Relaxed structures: I4/mcm V5Si3(110) on Fm-3m Cu(111)

3 cells of V5Si3(110) on 16 of Cu(111), with [1-11] along [2-31]; the film is strained by −0.1% and −5.0% in the plane and +1.7% along its normal. The learned potential PET-MAD placed the film on the substrate, for up to three pairs of terminations. DFT then relaxed up to 6 Å on each side of the interface, with the rest of the substrate held and the rest of the film rigid, and the same atoms of each slab alone.

The interface (96 Cu, 36 Si and 60 V atoms), relaxed in r2SCAN+rVV10:
192
Lattice="-1.262 6.5574 0 -12.6197 -4.3716 0 0 0 38.4" pbc="T T F"
Cu -11.357 -3.648 6.956
Cu -12.619 -1.462 6.956
Cu -10.095 -1.462 6.956
Cu -7.571 -1.462 6.956
Cu -5.047 -1.462 6.956
Cu -11.357 0.724 6.956
Cu -8.833 0.724 6.956
Cu -6.309 0.724 6.956
Cu -3.785 0.724 6.956
Cu -1.261 0.724 6.956
Cu -10.095 2.909 6.956
Cu -7.571 2.909 6.956
Cu -5.047 2.909 6.956
Cu -2.523 2.909 6.956
Cu -3.785 5.095 6.956
Cu -1.261 5.095 6.956
Cu -12.62 -2.92 8.983
Cu -10.096 -2.92 8.983
Cu -11.358 -0.734 8.983
Cu -8.834 -0.734 8.983
Cu -6.31 -0.734 8.983
Cu -3.786 -0.734 8.983
Cu -12.62 1.452 8.983
Cu -10.096 1.452 8.983
Cu -7.572 1.452 8.983
Cu -5.048 1.452 8.983
Cu -2.524 1.452 8.983
Cu -8.834 3.638 8.983
Cu -6.31 3.638 8.983
Cu -3.786 3.638 8.983
Cu -1.262 3.638 8.983
Cu -2.524 5.823 8.983
Cu -12.615 -4.369 11.016
Cu -11.353 -2.184 11.016
Cu -8.829 -2.184 11.016
Cu -6.305 -2.184 11.016
Cu -12.615 0.002 11.016
Cu -10.091 0.002 11.016
Cu -7.567 0.002 11.016
Cu -5.043 0.002 11.016
Cu -2.519 0.002 11.016
Cu -11.353 2.188 11.016
Cu -8.829 2.188 11.016
Cu -6.305 2.188 11.016
Cu -3.781 2.188 11.016
Cu -1.257 2.188 11.016
Cu -5.043 4.374 11.016
Cu -2.519 4.374 11.016
Cu -12.588 -1.467 13.047
Cu -1.264 0.744 13.04
Cu -10.099 2.919 13.023
Cu -5.058 2.91 13.037
Cu -11.354 -3.659 13.064
Cu -10.082 -1.451 13.076
Cu -7.55 -1.446 13.074
Cu -5.048 -1.442 13.103
Cu -11.367 0.728 13.076
Cu -8.82 0.734 13.067
Cu -6.32 0.727 13.097
Cu -3.79 0.726 13.069
Cu -7.564 2.912 13.073
Cu -2.522 2.916 13.055
Cu -3.799 5.122 13.053
Cu -1.262 5.104 13.062
Cu -1.186 3.607 15.045
Cu -3.823 3.662 15.027
Cu -12.617 -2.949 15.097
Cu -10.108 -2.94 15.078
Cu -11.339 -0.712 15.145
Cu -8.788 -0.707 15.118
Cu -2.531 1.445 15.105
Cu -10.085 1.472 15.059
Cu -5.043 1.45 15.106
Cu -8.87 3.635 15.055
Cu -6.292 3.647 15.108
Cu -2.533 5.885 15.067
Cu -6.301 -0.681 15.228
Cu -3.783 -0.703 15.204
Cu -12.66 1.424 15.186
Cu -7.582 1.466 15.204
Cu -2.462 4.379 16.859
Cu -7.649 4.289 17.029
Cu -11.389 -2.227 17.087
Cu -8.931 -2.137 17.102
Cu -10.016 0.082 17.11
Cu -11.323 2.099 17.114
Cu -1.297 2.15 17.108
Cu -3.755 2.246 17.079
Cu -8.873 2.189 17.241
Cu -6.217 2.154 17.159
Cu -5.044 4.419 17.239
Cu -2.409 -0.106 17.367
Cu -4.933 0.025 17.439
Cu -13.826 2.11 17.435
Cu -12.569 -0.037 17.491
Cu -7.501 0.007 17.673
Si -12.842 -1.935 19.141
V -10.759 -3.51 19.231
Si -8.177 -2.708 19.175
V -5.701 -1.757 19.233
V -10.364 -1.09 19.206
V -2.777 1.528 19.227
Si -4.883 3.113 19.152
V -2.374 4.017 19.17
V -7.4 2.318 19.268
V -9.904 1.539 19.823
V -4.551 5.41 19.945
V -0.698 0.175 19.988
V -5.32 0.872 19.958
V -12.595 0.265 20.146
V -7.975 -0.5 20.235
V -9.387 -2.491 21.428
V -11.774 -2.134 21.424
V -1.404 2.587 21.42
V -3.776 2.963 21.422
V -6.019 3.343 21.42
Si -2.279 4.861 21.44
Si -5.629 -0.943 21.477
Si -10.298 -0.214 21.454
Si -2.941 0.682 21.46
Si -7.508 1.445 21.494
Si -12.135 2.167 21.464
V -8.395 3.708 21.452
V -7.908 -0.493 22.818
V -12.534 0.234 22.802
V -0.631 0.217 22.805
V -5.265 0.963 22.824
V -9.873 1.681 22.814
V -4.531 5.324 22.813
Si -8.272 -2.687 23.675
Si -12.9 -1.961 23.664
Si -4.899 3.143 23.668
V -10.792 -3.554 23.769
V -5.727 -1.83 23.771
V -10.373 -1.106 23.771
V -2.8 1.549 23.761
V -7.426 2.282 23.784
V -2.382 4 23.76
Si -1.954 -0.505 24.803
Si -4.268 -0.142 24.806
Si -6.581 0.224 24.803
Si -8.895 0.587 24.806
Si -11.208 0.952 24.803
Si -13.522 1.315 24.806
V -8.051 -1.464 25.848
V -12.678 -0.735 25.848
V -0.483 1.181 25.847
V -5.11 1.91 25.847
V -9.738 2.638 25.847
V -4.685 4.365 25.848
Si -10.576 -2.328 25.93
Si -2.584 2.773 25.93
Si -7.211 3.501 25.93
V -5.577 -0.857 26.791
V -10.204 -0.128 26.791
V -2.955 0.574 26.792
V -7.582 1.302 26.792
V -12.209 2.031 26.792
V -2.212 4.972 26.791
Si -7.926 -0.632 28.145
Si -12.553 0.096 28.145
Si -0.606 0.348 28.145
Si -5.233 1.076 28.145
Si -9.86 1.805 28.145
Si -4.561 5.196 28.145
V -9.458 -2.498 28.176
V -11.697 -2.158 28.173
V -1.465 2.602 28.176
V -3.704 2.942 28.173
V -6.092 3.331 28.176
V -8.332 3.671 28.173
V -5.575 -0.865 29.502
V -10.202 -0.136 29.502
V -2.953 0.579 29.498
V -7.58 1.308 29.498
V -12.207 2.037 29.498
V -2.21 4.964 29.502
V -8.05 -1.451 30.425
V -12.677 -0.722 30.425
V -0.483 1.166 30.427
V -5.111 1.894 30.427
V -9.738 2.623 30.427
V -4.685 4.378 30.425
Si -10.579 -2.329 30.508
Si -2.587 2.772 30.508
Si -7.214 3.5 30.508
Si -1.954 -0.507 31.539
Si -4.265 -0.139 31.539
Si -6.581 0.221 31.539
Si -8.892 0.59 31.539
Si -11.208 0.95 31.539
Si -13.519 1.319 31.539

The strained slab of I4/mcm V5Si3(110) alone (36 Si and 60 V atoms), relaxed in r2SCAN+rVV10:
96
Lattice="-1.262 6.5574 0 -12.6197 -4.3716 0 0 0 25.6" pbc="T T F"
Si -8.268 -2.692 6.564
Si -12.895 -1.963 6.564
Si -4.903 3.137 6.564
V -10.794 -3.644 6.701
V -5.743 -1.743 6.701
V -10.37 -1.011 6.702
V -2.801 1.46 6.701
V -7.428 2.187 6.701
V -2.378 4.085 6.702
V -7.925 -0.49 7.607
V -12.55 0.239 7.606
V -0.618 0.207 7.608
V -5.246 0.935 7.607
V -9.875 1.663 7.607
V -4.56 5.339 7.608
V -9.389 -2.512 8.906
V -11.774 -2.143 8.905
V -1.396 2.588 8.906
V -3.782 2.957 8.906
V -6.024 3.317 8.906
V -8.409 3.685 8.906
Si -5.641 -0.986 8.966
Si -10.267 -0.257 8.966
Si -2.902 0.702 8.965
Si -7.53 1.43 8.966
Si -12.158 2.159 8.966
Si -2.275 4.843 8.966
V -7.905 -0.501 10.307
V -12.532 0.228 10.307
V -0.638 0.217 10.307
V -5.265 0.946 10.307
V -9.893 1.674 10.307
V -4.539 5.328 10.307
Si -8.268 -2.692 11.16
Si -12.896 -1.963 11.16
Si -4.903 3.137 11.16
V -10.793 -3.553 11.269
V -5.744 -1.831 11.269
V -10.371 -1.103 11.269
V -2.8 1.547 11.268
V -7.428 2.276 11.268
V -2.378 3.998 11.268
Si -1.958 -0.505 12.298
Si -4.272 -0.143 12.301
Si -6.585 0.223 12.298
Si -8.899 0.586 12.301
Si -11.212 0.952 12.298
Si -13.526 1.315 12.301
V -8.055 -1.464 13.343
V -12.682 -0.736 13.343
V -0.487 1.18 13.342
V -5.115 1.909 13.342
V -9.742 2.637 13.342
V -4.69 4.364 13.343
Si -10.58 -2.328 13.424
Si -2.588 2.772 13.424
Si -7.215 3.501 13.424
V -5.582 -0.858 14.286
V -10.209 -0.129 14.286
V -2.959 0.573 14.286
V -7.586 1.302 14.286
V -12.214 2.03 14.286
V -2.216 4.971 14.286
Si -7.93 -0.633 15.639
Si -12.557 0.096 15.639
Si -0.61 0.347 15.64
Si -5.237 1.076 15.64
Si -9.864 1.804 15.64
Si -4.565 5.196 15.639
V -9.462 -2.499 15.67
V -11.701 -2.159 15.668
V -1.469 2.601 15.67
V -3.709 2.941 15.668
V -6.097 3.33 15.67
V -8.336 3.67 15.668
V -5.579 -0.866 16.997
V -10.207 -0.137 16.997
V -2.957 0.579 16.993
V -7.584 1.307 16.993
V -12.211 2.036 16.993
V -2.214 4.963 16.997
V -8.055 -1.451 17.919
V -12.682 -0.723 17.919
V -0.488 1.165 17.922
V -5.115 1.894 17.922
V -9.742 2.622 17.922
V -4.689 4.378 17.919
Si -10.583 -2.329 18.003
Si -2.591 2.771 18.003
Si -7.218 3.499 18.003
Si -1.958 -0.508 19.034
Si -4.269 -0.139 19.034
Si -6.585 0.22 19.034
Si -8.896 0.589 19.034
Si -11.213 0.949 19.034
Si -13.523 1.318 19.034

The interface (96 Cu, 36 Si and 60 V atoms), relaxed in r2SCAN+rVV10:
192
Lattice="-1.262 6.5574 0 -12.6197 -4.3716 0 0 0 38.4" pbc="T T F"
Cu -11.357 -3.648 7.096
Cu -12.619 -1.462 7.096
Cu -10.095 -1.462 7.096
Cu -7.571 -1.462 7.096
Cu -5.047 -1.462 7.096
Cu -11.357 0.724 7.096
Cu -8.833 0.724 7.096
Cu -6.309 0.724 7.096
Cu -3.785 0.724 7.096
Cu -1.261 0.724 7.096
Cu -10.095 2.909 7.096
Cu -7.571 2.909 7.096
Cu -5.047 2.909 7.096
Cu -2.523 2.909 7.096
Cu -3.785 5.095 7.096
Cu -1.261 5.095 7.096
Cu -12.62 -2.92 9.123
Cu -10.096 -2.92 9.123
Cu -11.358 -0.734 9.123
Cu -8.834 -0.734 9.123
Cu -6.31 -0.734 9.123
Cu -3.786 -0.734 9.123
Cu -12.62 1.452 9.123
Cu -10.096 1.452 9.123
Cu -7.572 1.452 9.123
Cu -5.048 1.452 9.123
Cu -2.524 1.452 9.123
Cu -8.834 3.638 9.123
Cu -6.31 3.638 9.123
Cu -3.786 3.638 9.123
Cu -1.262 3.638 9.123
Cu -2.524 5.823 9.123
Cu -12.615 -4.369 11.156
Cu -11.353 -2.184 11.156
Cu -8.829 -2.184 11.156
Cu -6.305 -2.184 11.156
Cu -12.615 0.002 11.156
Cu -10.091 0.002 11.156
Cu -7.567 0.002 11.156
Cu -5.043 0.002 11.156
Cu -2.519 0.002 11.156
Cu -11.353 2.188 11.156
Cu -8.829 2.188 11.156
Cu -6.305 2.188 11.156
Cu -3.781 2.188 11.156
Cu -1.257 2.188 11.156
Cu -5.043 4.374 11.156
Cu -2.519 4.374 11.156
Cu -11.357 -3.622 13.195
Cu -5.067 -1.469 13.186
Cu -10.113 -1.439 13.226
Cu -7.581 -1.449 13.203
Cu -11.343 0.707 13.154
Cu -8.813 0.728 13.171
Cu -6.284 0.74 13.191
Cu -3.779 0.755 13.186
Cu -1.257 0.759 13.188
Cu -10.092 2.938 13.207
Cu -7.572 2.938 13.232
Cu -3.8 5.084 13.152
Cu -1.247 5.08 13.155
Cu -12.629 -1.444 13.278
Cu -5.046 2.938 13.273
Cu -2.531 2.954 13.272
Cu -3.794 -0.761 15.128
Cu -12.587 1.399 15.107
Cu -10.097 1.421 15.136
Cu -2.518 5.772 15.07
Cu -6.315 -0.739 15.226
Cu -7.558 1.445 15.183
Cu -2.52 1.485 15.242
Cu -12.593 -2.932 15.314
Cu -10.089 -2.861 15.263
Cu -8.844 -0.737 15.264
Cu -5.027 1.464 15.283
Cu -8.836 3.707 15.324
Cu -11.396 -0.752 15.405
Cu -6.319 3.684 15.386
Cu -3.797 3.674 15.471
Cu -1.265 3.658 15.461
Cu -2.456 -0.222 17.031
Cu -1.25 6.222 17.047
Cu -8.901 2.14 17.104
Cu -11.388 2.151 17.073
Cu -4.952 -0.231 17.193
Cu -7.512 -0.184 17.279
Cu -10.043 -0.08 17.329
Cu -6.411 2.099 17.265
Cu -1.242 2.019 17.389
Cu -3.827 2.079 17.445
Cu -8.829 -2.238 17.638
Cu -11.32 -2.292 17.652
Cu -2.538 4.143 17.715
Cu -7.561 4.247 17.666
Cu -5.085 4.205 17.696
Cu -12.583 -0.185 17.768
Si -1.127 0.131 18.994
Si -3.437 0.378 19.022
Si -8.016 1.275 19.038
Si -10.319 1.598 19.019
Si -12.663 1.997 19.012
Si -5.73 0.846 19.051
Si -7.42 -2.075 19.898
Si -12.039 -1.344 19.938
Si -4.028 3.8 19.905
V -4.928 -1.235 20.021
V -9.504 -0.524 19.955
V -1.969 2.232 19.975
V -6.53 2.955 19.986
V -9.926 -2.911 20.058
V -1.505 4.64 20.072
V -12.435 -3.512 20.979
V -2.402 -0.597 21.007
V -7.06 0.104 20.981
V -11.65 0.849 20.962
V -4.392 1.61 20.962
V -9.031 2.322 21.003
V -8.53 -1.9 22.273
V -10.918 -1.503 22.275
V -13.155 -1.156 22.274
Si -4.764 -0.347 22.301
Si -9.389 0.355 22.285
Si -2.074 1.364 22.294
Si -6.677 2.074 22.289
Si -11.338 2.789 22.321
V -2.92 3.62 22.273
V -5.157 3.953 22.277
V -7.554 4.329 22.278
Si -1.371 5.481 22.331
V -12.415 -3.514 23.673
V -2.412 -0.58 23.667
V -7.04 0.145 23.669
V -11.653 0.861 23.673
V -4.414 1.58 23.672
V -9.036 2.297 23.666
Si -7.409 -2.054 24.533
Si -12.037 -1.325 24.533
Si -4.044 3.775 24.533
V -9.935 -2.918 24.615
V -4.882 -1.193 24.615
V -9.51 -0.464 24.615
V -1.943 2.183 24.615
V -6.57 2.911 24.615
V -1.517 4.636 24.615
Si -1.097 0.132 25.656
Si -3.411 0.495 25.659
Si -5.724 0.86 25.656
Si -8.038 1.223 25.659
Si -10.351 1.589 25.656
Si -12.665 1.952 25.659
V -12.243 -2.549 26.677
V -7.197 -0.831 26.678
V -11.825 -0.102 26.678
V -4.251 2.551 26.677
V -8.878 3.28 26.677
V -3.832 4.998 26.678
Si -9.721 -1.69 26.786
Si -1.729 3.41 26.786
Si -6.356 4.139 26.786
V -4.727 -0.218 27.642
V -9.354 0.51 27.642
V -2.093 1.209 27.642
V -6.72 1.938 27.642
V -11.347 2.667 27.642
V -1.362 5.611 27.642
Si -12.354 -3.378 28.97
Si -2.461 -0.731 28.971
Si -7.088 -0.002 28.971
Si -11.715 0.726 28.971
Si -4.362 1.722 28.97
Si -8.989 2.45 28.97
V -8.604 -1.866 29.05
V -10.837 -1.517 29.05
V -13.231 -1.137 29.05
V -2.844 3.583 29.05
V -5.239 3.963 29.05
V -7.471 4.312 29.05
V -4.742 -0.231 30.298
V -9.369 0.498 30.298
V -2.079 1.22 30.3
V -6.706 1.949 30.3
V -11.333 2.677 30.3
V -1.377 5.598 30.298
V -12.231 -2.599 31.218
V -7.203 -0.784 31.216
V -11.83 -0.055 31.216
V -4.239 2.502 31.218
V -8.866 3.23 31.218
V -3.838 5.045 31.216
Si -9.719 -1.692 31.39
Si -1.726 3.408 31.39
Si -6.353 4.137 31.39

The strained slab of I4/mcm V5Si3(110) alone (36 Si and 60 V atoms), relaxed in r2SCAN+rVV10:
96
Lattice="-1.262 6.5574 0 -12.6197 -4.3716 0 0 0 25.6" pbc="T T F"
Si -1.1 0.14 6.545
Si -5.728 0.868 6.545
Si -10.354 1.597 6.545
Si -3.413 0.504 6.554
Si -8.04 1.232 6.554
Si -12.668 1.961 6.554
Si -7.41 -2.046 7.589
Si -12.037 -1.318 7.589
Si -4.045 3.783 7.589
V -9.934 -2.902 7.678
V -4.886 -1.19 7.678
V -9.514 -0.462 7.678
V -1.941 2.198 7.678
V -6.568 2.927 7.678
V -1.521 4.638 7.678
V -12.418 -3.488 8.555
V -2.401 -0.604 8.555
V -7.028 0.125 8.555
V -11.656 0.853 8.555
V -4.426 1.612 8.555
V -9.053 2.341 8.555
V -8.537 -1.883 9.933
V -10.91 -1.481 9.933
V -13.165 -1.155 9.933
Si -4.741 -0.327 9.941
Si -9.369 0.402 9.941
Si -2.085 1.334 9.94
Si -6.713 2.063 9.94
Si -11.34 2.791 9.94
V -2.917 3.619 9.933
V -5.172 3.946 9.933
V -7.544 4.348 9.933
Si -1.376 5.502 9.941
V -12.413 -3.509 11.322
V -2.405 -0.583 11.322
V -7.032 0.145 11.322
V -11.659 0.874 11.322
V -4.42 1.591 11.322
V -9.048 2.32 11.322
Si -7.411 -2.045 12.176
Si -12.038 -1.317 12.176
Si -4.046 3.783 12.176
V -9.937 -2.909 12.258
V -4.884 -1.184 12.258
V -9.511 -0.455 12.258
V -1.944 2.191 12.258
V -6.572 2.92 12.258
V -1.519 4.645 12.258
Si -1.098 0.14 13.299
Si -3.413 0.503 13.302
Si -5.726 0.869 13.299
Si -8.04 1.232 13.302
Si -10.353 1.598 13.299
Si -12.667 1.96 13.302
V -12.245 -2.541 14.32
V -7.199 -0.822 14.321
V -11.826 -0.094 14.321
V -4.252 2.56 14.32
V -8.879 3.288 14.32
V -3.834 5.006 14.321
Si -9.723 -1.681 14.429
Si -1.73 3.419 14.429
Si -6.358 4.147 14.429
V -4.728 -0.21 15.285
V -9.356 0.519 15.285
V -2.094 1.218 15.286
V -6.721 1.947 15.286
V -11.349 2.675 15.286
V -1.363 5.619 15.285
Si -12.356 -3.37 16.613
Si -2.462 -0.722 16.614
Si -7.089 0.006 16.614
Si -11.717 0.735 16.614
Si -4.363 1.73 16.613
Si -8.991 2.459 16.613
V -8.605 -1.857 16.694
V -10.838 -1.508 16.693
V -13.233 -1.128 16.694
V -2.846 3.592 16.693
V -5.24 3.972 16.694
V -7.473 4.32 16.693
V -4.743 -0.222 17.941
V -9.37 0.506 17.941
V -2.08 1.229 17.943
V -6.707 1.957 17.943
V -11.335 2.686 17.943
V -1.378 5.606 17.941
V -12.233 -2.59 18.862
V -7.205 -0.775 18.86
V -11.832 -0.047 18.86
V -4.24 2.51 18.862
V -8.868 3.239 18.862
V -3.84 5.054 18.86
Si -9.72 -1.683 19.033
Si -1.728 3.417 19.033
Si -6.355 4.146 19.033

The interface (96 Cu, 36 Si and 60 V atoms), relaxed in r2SCAN+rVV10:
192
Lattice="-1.262 6.5574 0 -12.6197 -4.3716 0 0 0 38.4" pbc="T T F"
Cu -11.357 -3.648 6.796
Cu -12.619 -1.462 6.796
Cu -10.095 -1.462 6.796
Cu -7.571 -1.462 6.796
Cu -5.047 -1.462 6.796
Cu -11.357 0.724 6.796
Cu -8.833 0.724 6.796
Cu -6.309 0.724 6.796
Cu -3.785 0.724 6.796
Cu -1.261 0.724 6.796
Cu -10.095 2.909 6.796
Cu -7.571 2.909 6.796
Cu -5.047 2.909 6.796
Cu -2.523 2.909 6.796
Cu -3.785 5.095 6.796
Cu -1.261 5.095 6.796
Cu -12.62 -2.92 8.823
Cu -10.096 -2.92 8.823
Cu -11.358 -0.734 8.823
Cu -8.834 -0.734 8.823
Cu -6.31 -0.734 8.823
Cu -3.786 -0.734 8.823
Cu -12.62 1.452 8.823
Cu -10.096 1.452 8.823
Cu -7.572 1.452 8.823
Cu -5.048 1.452 8.823
Cu -2.524 1.452 8.823
Cu -8.834 3.638 8.823
Cu -6.31 3.638 8.823
Cu -3.786 3.638 8.823
Cu -1.262 3.638 8.823
Cu -2.524 5.823 8.823
Cu -12.615 -4.369 10.856
Cu -11.353 -2.184 10.856
Cu -8.829 -2.184 10.856
Cu -6.305 -2.184 10.856
Cu -12.615 0.002 10.856
Cu -10.091 0.002 10.856
Cu -7.567 0.002 10.856
Cu -5.043 0.002 10.856
Cu -2.519 0.002 10.856
Cu -11.353 2.188 10.856
Cu -8.829 2.188 10.856
Cu -6.305 2.188 10.856
Cu -3.781 2.188 10.856
Cu -1.257 2.188 10.856
Cu -5.043 4.374 10.856
Cu -2.519 4.374 10.856
Cu -11.349 -3.64 12.911
Cu -12.618 -1.45 12.919
Cu -5.053 -1.464 12.907
Cu -10.107 -1.447 12.927
Cu -7.57 -1.443 12.887
Cu -11.353 0.72 12.89
Cu -8.827 0.734 12.876
Cu -6.294 0.734 12.901
Cu -3.778 0.735 12.906
Cu -1.26 0.742 12.896
Cu -10.098 2.938 12.89
Cu -7.571 2.925 12.914
Cu -5.048 2.921 12.917
Cu -2.523 2.936 12.933
Cu -3.795 5.091 12.873
Cu -1.247 5.099 12.885
Cu -3.789 -0.756 14.912
Cu -8.829 -0.721 14.925
Cu -12.588 1.432 14.927
Cu -7.564 1.445 14.912
Cu -10.09 1.47 14.871
Cu -2.528 5.784 14.852
Cu -12.597 -2.905 14.955
Cu -10.089 -2.875 14.98
Cu -11.376 -0.729 15.041
Cu -6.294 -0.735 14.953
Cu -5.027 1.469 14.967
Cu -2.521 1.495 14.95
Cu -6.315 3.639 15.005
Cu -3.806 3.65 15.019
Cu -8.836 3.708 14.951
Cu -1.242 3.667 14.999
Cu -2.438 -0.058 16.816
Cu -1.346 6.47 16.834
Cu -11.272 2.209 16.909
Cu -8.886 2.285 16.858
Cu -7.518 -0.133 16.971
Cu -5.025 -0.021 16.961
Cu -10.034 0.06 16.958
Cu -6.359 2.096 16.995
Cu -1.208 2.19 17.001
Cu -8.85 -2.136 17.142
Cu -3.821 2.224 17.143
Cu -2.537 4.281 17.111
Cu -11.337 -2.215 17.22
Cu -7.524 4.344 17.161
Cu -5.093 4.344 17.161
Cu -12.565 0.001 17.27
Si -3.513 0.521 18.643
Si -8.007 1.294 18.625
Si -12.693 2.071 18.618
Si -7.47 -1.985 19.299
Si -4.056 3.869 19.309
Si -12.097 -1.266 19.356
V -5.026 -1.149 19.427
V -9.583 -0.435 19.39
V -1.978 2.278 19.412
V -6.545 3.048 19.409
V -1.613 4.739 19.446
V -9.886 -2.846 19.454
V -12.554 -3.403 20.431
V -11.621 0.887 20.405
V -4.551 1.729 20.42
V -9.154 2.423 20.42
V -2.372 -0.555 20.452
V -7.009 0.142 20.457
V -6.34 -2.135 21.687
V -8.573 -1.832 21.684
V -10.966 -1.418 21.692
V -13.2 -1.094 21.692
Si -4.756 -0.285 21.716
Si -9.399 0.427 21.703
Si -2.165 1.448 21.718
Si -6.78 2.169 21.709
Si -11.415 2.874 21.726
V -2.972 3.706 21.686
V -5.203 4.013 21.686
Si -1.379 5.539 21.734
V -12.465 -3.45 23.088
V -2.449 -0.496 23.085
V -7.08 0.23 23.082
V -11.7 0.944 23.091
V -4.47 1.649 23.087
V -9.091 2.365 23.08
Si -7.456 -1.98 23.933
Si -12.082 -1.253 23.94
Si -4.09 3.854 23.935
V -9.98 -2.839 24.036
V -4.931 -1.121 24.035
V -9.559 -0.394 24.032
V -1.99 2.266 24.038
V -6.615 2.993 24.034
V -1.563 4.706 24.041
Si -1.145 0.208 25.076
Si -3.459 0.57 25.079
Si -5.773 0.936 25.076
Si -8.087 1.299 25.079
Si -10.4 1.665 25.076
Si -12.714 2.027 25.079
V -12.295 -2.478 26.121
V -7.242 -0.751 26.121
V -11.87 -0.023 26.121
V -4.302 2.622 26.121
V -8.929 3.35 26.121
V -3.877 5.077 26.121
Si -9.77 -1.614 26.209
Si -1.777 3.486 26.209
Si -6.404 4.214 26.209
V -4.762 -0.139 27.068
V -9.39 0.59 27.068
V -2.154 1.282 27.068
V -6.781 2.01 27.068
V -11.408 2.739 27.068
V -1.397 5.69 27.068
Si -12.44 -3.293 28.416
Si -2.472 -0.665 28.415
Si -7.099 0.064 28.415
Si -11.727 0.792 28.415
Si -4.448 1.807 28.416
Si -9.075 2.536 28.416
V -8.653 -1.777 28.466
V -10.886 -1.455 28.466
V -0.66 3.323 28.466
V -2.894 3.646 28.466
V -5.288 4.052 28.466
V -7.521 4.374 28.466
V -4.748 -0.166 29.718
V -9.376 0.563 29.718
V -2.173 1.305 29.722
V -6.801 2.034 29.722
V -11.428 2.762 29.722
V -1.383 5.663 29.718
V -12.263 -2.537 30.711
V -7.267 -0.69 30.711
V -11.894 0.039 30.711
V -4.271 2.564 30.711
V -8.898 3.292 30.711
V -3.901 5.139 30.711
Si -9.768 -1.614 30.792
Si -1.775 3.486 30.792
Si -6.402 4.215 30.792
Si -1.141 0.207 31.697
Si -5.768 0.936 31.697
Si -10.395 1.664 31.697

The strained slab of I4/mcm V5Si3(110) alone (36 Si and 60 V atoms), relaxed in r2SCAN+rVV10:
96
Lattice="-1.262 6.5574 0 -12.6197 -4.3716 0 0 0 26.88" pbc="T T F"
Si -3.459 0.58 6.785
Si -8.086 1.308 6.784
Si -12.713 2.036 6.785
Si -7.453 -1.973 7.712
Si -12.08 -1.244 7.712
Si -4.087 3.856 7.712
V -9.948 -2.884 7.789
V -4.957 -1.062 7.79
V -9.584 -0.333 7.79
V -1.956 2.216 7.789
V -6.583 2.944 7.789
V -1.592 4.767 7.79
V -12.496 -3.42 8.745
V -2.411 -0.524 8.743
V -7.038 0.205 8.743
V -11.665 0.933 8.744
V -4.504 1.68 8.745
V -9.131 2.408 8.745
V -6.331 -2.133 10.057
V -8.576 -1.811 10.057
V -10.958 -1.405 10.057
V -13.203 -1.083 10.057
Si -4.779 -0.277 10.079
Si -9.406 0.452 10.079
Si -2.135 1.433 10.079
Si -6.763 2.161 10.079
Si -11.39 2.89 10.079
V -2.966 3.696 10.057
V -5.211 4.018 10.057
Si -1.414 5.552 10.079
V -12.452 -3.442 11.441
V -2.454 -0.503 11.441
V -7.081 0.226 11.441
V -11.708 0.955 11.441
V -4.46 1.658 11.441
V -9.087 2.387 11.441
Si -7.454 -1.972 12.299
Si -12.081 -1.244 12.299
Si -4.089 3.857 12.299
V -9.982 -2.832 12.395
V -4.925 -1.112 12.395
V -9.553 -0.384 12.395
V -1.989 2.268 12.395
V -6.617 2.997 12.395
V -1.56 4.716 12.395
Si -1.143 0.214 13.431
Si -3.458 0.577 13.434
Si -5.771 0.943 13.431
Si -8.085 1.305 13.434
Si -10.398 1.671 13.431
Si -12.712 2.034 13.434
V -12.293 -2.472 14.475
V -7.24 -0.745 14.476
V -11.868 -0.016 14.476
V -4.3 2.629 14.475
V -8.927 3.357 14.475
V -3.875 5.084 14.476
Si -9.768 -1.608 14.564
Si -1.775 3.493 14.564
Si -6.403 4.221 14.564
V -4.76 -0.132 15.423
V -9.388 0.596 15.423
V -2.152 1.288 15.423
V -6.779 2.017 15.423
V -11.406 2.745 15.423
V -1.395 5.697 15.423
Si -12.438 -3.286 16.771
V -8.651 -1.77 16.821
V -10.884 -1.448 16.821
Si -2.47 -0.658 16.77
Si -7.097 0.07 16.77
Si -11.725 0.799 16.77
Si -4.446 1.814 16.771
Si -9.073 2.542 16.771
V -0.659 3.33 16.821
V -2.892 3.652 16.821
V -5.286 4.059 16.821
V -7.519 4.381 16.821
V -4.746 -0.159 18.073
V -9.374 0.57 18.073
V -2.171 1.312 18.077
V -6.799 2.041 18.077
V -11.426 2.769 18.077
V -1.381 5.67 18.073
V -12.262 -2.53 19.066
Si -9.766 -1.607 19.148
V -7.265 -0.683 19.066
V -11.892 0.045 19.066
V -4.269 2.57 19.066
V -8.896 3.299 19.066
Si -1.773 3.493 19.148
Si -6.4 4.222 19.148
V -3.9 5.145 19.066
Si -1.139 0.214 20.052
Si -5.766 0.942 20.052
Si -10.393 1.671 20.052
